Relaxed structures: Cmcm ZrSi(001) on P63/mmc Ru(0001)

4 cells of ZrSi(001) on 12 of Ru(0001), with [1-10] along [11-20]; the film is strained by +1.7% and −0.4% in the plane and +0.0% along its normal. The learned potential PET-MAD placed the film on the substrate, for up to three pairs of terminations. DFT then relaxed up to 6 Å on each side of the interface, with the rest of the substrate held and the rest of the film rigid, and the same atoms of each slab alone.

The interface (72 Ru, 28 Si and 28 Zr atoms), relaxed in r2SCAN+rVV10:
128
Lattice="-5.3983 0 0 0 -14.0253 0 0 0 38.4" pbc="T T F"
Ru -5.397 -12.468 7.203
Ru -2.698 -12.468 7.203
Ru -4.048 -10.131 7.203
Ru -1.349 -10.131 7.203
Ru -5.397 -7.793 7.203
Ru -2.698 -7.793 7.203
Ru -4.048 -5.455 7.203
Ru -1.349 -5.455 7.203
Ru -5.397 -3.118 7.203
Ru -2.698 -3.118 7.203
Ru -4.048 -0.78 7.203
Ru -1.349 -0.78 7.203
Ru -4.049 -13.246 9.255
Ru -1.349 -13.246 9.255
Ru -2.699 -10.908 9.255
Ru 0 -10.908 9.255
Ru -4.049 -8.571 9.255
Ru -1.349 -8.571 9.255
Ru -2.699 -6.233 9.255
Ru 0 -6.233 9.255
Ru -4.049 -3.896 9.255
Ru -1.349 -3.896 9.255
Ru -2.699 -1.558 9.255
Ru 0 -1.558 9.255
Ru -2.7 -12.468 11.407
Ru -0.001 -12.468 11.407
Ru -4.049 -10.13 11.407
Ru -1.35 -10.13 11.407
Ru -2.7 -7.793 11.407
Ru -0.001 -7.793 11.407
Ru -4.049 -5.455 11.407
Ru -1.35 -5.455 11.407
Ru -2.7 -3.118 11.407
Ru -0.001 -3.118 11.407
Ru -4.049 -0.78 11.407
Ru -1.35 -0.78 11.407
Ru -1.355 -13.258 13.549
Ru -4.062 -13.239 13.532
Ru -5.383 -10.91 13.521
Ru -2.697 -10.908 13.532
Ru -4.036 -8.558 13.538
Ru -1.332 -8.547 13.54
Ru -2.7 -6.221 13.54
Ru -4.059 -3.897 13.537
Ru -1.364 -3.896 13.524
Ru -2.716 -1.546 13.54
Ru -5.382 -6.237 13.551
Ru -0.026 -1.546 13.553
Ru -2.689 -12.51 15.638
Ru -0.045 -12.472 15.642
Ru -4.02 -10.132 15.633
Ru -1.306 -10.108 15.583
Ru -1.304 -5.479 15.637
Ru -2.748 -3.104 15.613
Ru -0.049 -3.125 15.643
Ru -5.343 -7.762 15.695
Ru -2.661 -7.788 15.679
Ru -4.083 -5.468 15.674
Ru -4.103 -0.764 15.686
Ru -1.43 -0.759 15.711
Ru -2.58 -10.926 17.606
Ru -4.13 -13.18 17.716
Ru -5.375 -10.928 17.713
Ru -2.629 -6.197 17.717
Ru -4.122 -3.879 17.718
Ru -1.444 -3.929 17.654
Ru -3.93 -8.684 17.774
Ru -1.249 -8.569 17.762
Ru -2.843 -1.625 17.755
Ru -0.125 -1.58 17.786
Ru -1.537 -13.309 18.289
Ru -5.243 -6.276 18.388
Si -5.031 -8.319 19.822
Si -3.356 -4.862 19.753
Si -1.774 -1.222 19.829
Si -0.722 -11.723 19.854
Zr -3.453 -10.778 19.996
Zr -2.203 -7.378 20.014
Zr -0.518 -3.796 20.032
Zr -4.489 -0.31 20.003
Zr -1.996 -13.279 21.804
Si -4.688 -12.328 21.829
Zr -0.786 -9.784 21.847
Zr -4.805 -6.287 21.793
Si -2.005 -5.31 21.793
Zr -3.297 -2.769 21.752
Si -0.535 -1.781 21.835
Si -3.446 -8.824 21.864
Si -0.764 -11.781 23.703
Zr -3.391 -10.81 23.717
Si -4.852 -8.254 23.707
Zr -2.058 -7.295 23.709
Si -3.465 -4.752 23.665
Zr -0.669 -3.797 23.695
Si -2.082 -1.255 23.681
Zr -4.689 -0.284 23.725
Zr -2.075 -13.286 25.568
Si -4.691 -12.313 25.571
Zr -0.725 -9.78 25.568
Si -3.341 -8.807 25.571
Zr -4.774 -6.274 25.568
Si -1.991 -5.301 25.571
Zr -3.424 -2.767 25.568
Si -0.642 -1.794 25.571
Si -0.762 -11.772 27.428
Zr -3.366 -10.809 27.422
Si -4.811 -8.266 27.428
Zr -2.016 -7.303 27.422
Si -3.461 -4.76 27.428
Zr -0.667 -3.797 27.422
Si -2.111 -1.253 27.428
Zr -4.715 -0.29 27.422
Zr -2.074 -13.28 29.33
Si -4.699 -12.316 29.283
Zr -0.724 -9.774 29.33
Si -3.349 -8.81 29.283
Zr -4.773 -6.267 29.33
Si -2 -5.304 29.283
Zr -3.423 -2.761 29.33
Si -0.65 -1.797 29.283
Zr -3.377 -10.809 31.033
Zr -2.027 -7.302 31.033
Zr -0.678 -3.796 31.033
Zr -4.726 -0.289 31.033
Si -0.598 -11.831 31.23
Si -4.646 -8.325 31.23
Si -3.297 -4.818 31.23
Si -1.947 -1.312 31.23

The strained slab of Cmcm ZrSi(001) alone (28 Si and 28 Zr atoms), relaxed in r2SCAN+rVV10:
56
Lattice="-5.3983 0 0 0 -14.0253 0 0 0 25.6" pbc="T T F"
Si -0.648 -11.846 7.114
Si -4.697 -8.339 7.114
Si -3.348 -4.833 7.114
Si -1.998 -1.327 7.114
Zr -3.413 -10.826 7.325
Zr -2.063 -7.32 7.325
Zr -0.714 -3.814 7.325
Zr -4.762 -0.307 7.325
Zr -2.09 -13.307 9.022
Zr -0.74 -9.801 9.022
Zr -4.789 -6.295 9.022
Zr -3.44 -2.788 9.022
Si -4.716 -12.341 9.069
Si -3.366 -8.834 9.069
Si -2.017 -5.328 9.069
Si -0.667 -1.822 9.069
Si -0.787 -11.794 10.927
Zr -3.409 -10.827 10.929
Si -4.836 -8.288 10.927
Zr -2.059 -7.32 10.929
Si -3.486 -4.782 10.927
Zr -0.71 -3.814 10.929
Si -2.137 -1.275 10.927
Zr -4.758 -0.308 10.929
Zr -2.099 -13.307 12.8
Si -4.715 -12.335 12.803
Zr -0.749 -9.801 12.8
Si -3.365 -8.828 12.803
Zr -4.798 -6.295 12.8
Si -2.015 -5.322 12.803
Zr -3.448 -2.788 12.8
Si -0.666 -1.816 12.803
Si -0.786 -11.793 14.66
Zr -3.39 -10.831 14.654
Si -4.834 -8.287 14.66
Zr -2.04 -7.324 14.654
Si -3.485 -4.781 14.66
Zr -0.691 -3.818 14.654
Si -2.135 -1.274 14.66
Zr -4.739 -0.312 14.654
Si -4.723 -12.337 16.514
Si -3.373 -8.831 16.514
Si -2.024 -5.325 16.514
Si -0.674 -1.818 16.514
Zr -2.098 -13.301 16.561
Zr -0.748 -9.795 16.561
Zr -4.797 -6.289 16.561
Zr -3.447 -2.782 16.561
Zr -3.401 -10.83 18.265
Zr -2.051 -7.323 18.265
Zr -0.702 -3.817 18.265
Zr -4.75 -0.311 18.265
Si -0.622 -11.852 18.462
Si -4.67 -8.346 18.462
Si -3.321 -4.84 18.462
Si -1.971 -1.333 18.462
